Relaxed surfaces of Hg3ZnTe4 (I-42m)

Miller indices refer to the conventional cell with roughly a = 6.4 Å, c = 12.9 Å. A slab's termination, or an adsorbate's site, needn't be the most stable one. Unless it was free, the lattice is the bulk crystal's, which may come from another functional.

A (001) slab (6 Hg, 8 Te and 2 Zn atoms), relaxed in r2SCAN:
16
Lattice="6.4547 0 0 0 6.4547 0 0 0 27.1517" pbc="T T F"
Hg 0 3.227 8.511
Te 1.949 1.469 8.737
Te 4.505 4.985 8.737
Hg 0 0 10.337
Zn 3.227 3.227 10.344
Te 4.826 1.763 11.905
Te 1.628 4.692 11.905
Hg 3.227 0 13.393
Hg 0 3.227 13.758
Te 1.599 1.465 15.247
Te 4.856 4.99 15.247
Zn 0 0 16.808
Hg 3.227 3.227 16.815
Te 5.177 1.758 18.415
Te 1.278 4.697 18.415
Hg 3.227 0 18.641

A (001) slab (6 Hg, 8 Te and 2 Zn atoms), relaxed in r2SCAN with the first 8 atoms held:
16
Lattice="6.4547 0 0 0 6.4547 0 0 0 25.6117" pbc="T T F"
Hg 3.227 0 10.353
Hg 0 3.227 10.353
Te 1.53 1.53 12.036
Te 4.924 4.924 12.036
Zn 0 0 13.576
Hg 3.227 3.227 13.576
Te 4.924 1.53 15.116
Te 1.53 4.924 15.116
Hg 0 0 5.278
Te 4.961 1.494 8.599
Zn 3.227 3.227 8.566
Te 1.494 4.961 8.599
Hg 3.227 0 16.833
Hg 0 3.227 16.833
Te 2.241 2.241 18.444
Te 4.214 4.214 18.444

A (110) slab (9 Hg, 12 Te and 3 Zn atoms), relaxed in r2SCAN with the first 8 atoms held:
24
Lattice="7.8981 0 0 -2.6231 7.4498 0 0 0 25.788" pbc="T T F"
Te 6.641 0.89 11.694
Hg 3.949 0 11.812
Hg -1.312 3.725 11.812
Te 1.381 4.615 11.929
Hg 0 0 14.094
Te 2.644 1.069 14.094
Zn 2.638 3.725 14.094
Te 5.145 4.601 14.094
Te 1.432 4.579 6.96
Te 6.763 0.804 7.193
Hg -0.958 3.491 7.849
Hg 1.664 7.194 7.849
Hg 2.525 3.804 9.426
Zn 7.851 0.033 9.455
Te 2.469 0.928 9.57
Te 5.219 4.813 9.57
Te 1.327 4.653 16.2
Te 6.57 0.94 16.434
Hg 3.841 0.044 16.499
Hg 6.509 3.812 16.499
Zn -2.307 7.226 18.05
Hg 3.008 3.462 18.104
Te 2.555 0.817 18.878
Te 5.353 4.769 18.878

A (102) slab (15 Hg, 20 Te and 5 Zn atoms), relaxed in r2SCAN:
40
Lattice="6.4547 0 0 0 18.2441 0 0 0 23.6007" pbc="T T F"
Te 4.843 9.137 6.923
Te 4.822 13.85 7.038
Te 4.75 18.081 7.051
Te 5.025 4.53 7.157
Hg 3.6 2.247 7.819
Hg 3.578 6.819 7.806
Hg 3.603 11.469 7.773
Zn 3.549 15.941 7.887
Zn 6.333 4.542 9.438
Hg 6.252 9.131 9.354
Hg 6.288 13.666 9.437
Hg 6.281 18.238 9.401
Te 1.415 2.362 9.54
Te 1.386 6.746 9.516
Te 1.56 15.961 9.521
Te 1.547 11.385 9.644
Te 4.86 4.561 11.685
Hg 3.165 6.843 11.734
Hg 3.153 2.271 11.8
Te 4.683 9.242 11.768
Zn 3.099 11.393 11.8
Te 4.683 13.545 11.833
Hg 3.165 15.944 11.867
Te 4.86 18.225 11.916
Te 1.547 11.401 13.956
Te 1.415 2.181 14.061
Te 1.56 6.825 14.079
Te 1.386 16.04 14.085
Zn 6.333 0 14.163
Hg 6.281 4.548 14.199
Hg 6.288 9.12 14.164
Hg 6.252 13.655 14.247
Zn 3.549 6.845 15.714
Hg 3.6 2.295 15.782
Hg 3.603 11.318 15.828
Hg 3.578 15.968 15.794
Te 5.025 0.013 16.444
Te 4.75 4.705 16.549
Te 4.822 8.936 16.563
Te 4.843 13.65 16.678

A (101) slab (18 Hg, 24 Te and 6 Zn atoms), relaxed in r2SCAN:
48
Lattice="6.4547 0 0 0 14.4173 0 0 0 31.575" pbc="T T F"
Te 5.286 5.124 7.602
Te 1.925 12.072 7.83
Hg 6.427 13.755 8.353
Hg 3.301 4.164 8.982
Te 1.689 7.706 9.074
Hg 0.38 10.09 9.239
Te 4.453 0.797 9.322
Zn 6.366 5.882 9.824
Zn 3.216 12.953 10.011
Te 1.351 3.709 10.769
Te 4.691 10.871 10.794
Hg 3.068 8.459 11.355
Hg 6.292 1.219 11.466
Te 4.937 6.455 12.028
Te 1.661 13.592 12.094
Hg 3.161 4.379 12.846
Hg 6.409 11.458 13.008
Te 4.909 2.241 13.718
Te 1.707 9.351 13.708
Hg 3.221 0.069 14.317
Hg 6.446 7.157 14.314
Te 1.543 4.936 15.136
Te 4.701 12.178 15.139
Zn 6.449 2.889 15.8
Zn 3.222 10.068 15.775
Te 1.473 0.778 16.436
Te 4.77 8.021 16.439
Hg 3.219 5.799 17.261
Hg 6.448 12.887 17.258
Te 4.934 3.606 17.867
Te 1.682 10.716 17.857
Hg 3.182 1.499 18.567
Hg 6.388 8.577 18.729
Te 1.71 6.502 19.547
Te 4.888 13.782 19.481
Hg 3.065 11.737 20.109
Hg 6.295 4.497 20.22
Te 1.464 2.085 20.781
Te 4.578 9.247 20.806
Zn 6.443 0.003 21.564
Zn 3.138 7.075 21.751
Hg 3.608 2.866 22.336
Te 1.225 12.16 22.253
Te 4.916 5.25 22.501
Hg 0.073 8.793 22.593
Hg 3.2 13.619 23.222
Te 5.153 0.884 23.745
Te 2.059 7.833 23.973
